Relaxed crystal structures

ThHfN2Te (I4mm), relaxed in HSE06:
{"group": "I4mm", "cell": {"a": 3.929, "c": 12.624}, "sites": [["Te", "2a", 0, 0, 0], ["Th", "2a", 0, 0, 0.6689], ["Hf", "2a", 0, 0, 0.3324], ["N", "4b", 0, 0.5, 0.2645]]}

ThNbN3 (R3m), relaxed in r2SCAN:
{"group": "R3m", "cell": {"a": 5.739, "c": 7.259}, "sites": [["Th", "3a", 0, 0, 0.01], ["Nb", "3a", 0, 0, 0.4686], ["N", "9b", 0.492, 0.508, -0.0792]]}

BaNbO2N (Pmc21), relaxed in HSE06:
{"group": "Pmc2_1", "cell": {"a": 4.006, "b": 5.981, "c": 6.003}, "sites": [["Ba", "2a", 0, 0.7254, 0.255], ["Nb", "2b", 0.5, 0.2202, 0.2695], ["N", "2b", 0.5, 0.0002, -0.022], ["O", "2b", 0.5, 0.5186, -0.0411], ["O", "2a", 0, 0.25, 0.219]]}

BaNbO2N (Pmma), relaxed in HSE06:
{"group": "Pmma", "cell": {"a": 5.796, "b": 4.065, "c": 5.835}, "sites": [["Ba", "2e", 0.25, 0, 0.732], ["Nb", "2f", 0.25, 0.5, 0.2278], ["N", "2b", 0, 0.5, 0], ["O", "2d", 0, 0.5, 0.5], ["O", "2e", 0.25, 0, 0.2555]]}

SrNbO2N (Ima2), relaxed in HSE06:
{"group": "Ima2", "cell": {"a": 5.686, "b": 5.706, "c": 8.038}, "sites": [["Sr", "4b", 0.25, 0.2537, 0.25], ["Nb", "4b", 0.25, 0.7651, 0.0037], ["N", "4a", 0, 0, -0.0048], ["O", "4a", 0, 0, 0.5502], ["O", "4b", 0.25, 0.8022, 0.2691]]}

BaNbO2N (Ima2), relaxed in HSE06:
{"group": "Ima2", "cell": {"a": 5.773, "b": 5.795, "c": 8.252}, "sites": [["Ba", "4b", 0.25, 0.2508, 0.25], ["Nb", "4b", 0.25, 0.7677, -0.003], ["N", "4a", 0, 0, 0.0097], ["O", "4a", 0, 0, 0.5151], ["O", "4b", 0.25, 0.7533, 0.2633]]}

BaNbO2N (Pma2), relaxed in HSE06:
{"group": "Pma2", "cell": {"a": 5.783, "b": 5.817, "c": 4.103}, "sites": [["Ba", "2c", 0.25, 0.7339, 0.5], ["Nb", "2c", 0.25, 0.2286, -0.0063], ["N", "2a", 0, 0, 0.0198], ["O", "2b", 0, 0.5, 0.0214], ["O", "2c", 0.25, 0.2546, 0.5222]]}

Hf2N2Se (P63/mmc), relaxed in HSE06:
{"group": "P6_3/mmc", "cell": {"a": 3.615, "c": 13.171}, "sites": [["Se", "2b", 0, 0, 0.25], ["Hf", "4f", "1/3", "2/3", 0.098], ["N", "4f", "1/3", "2/3", -0.066]]}
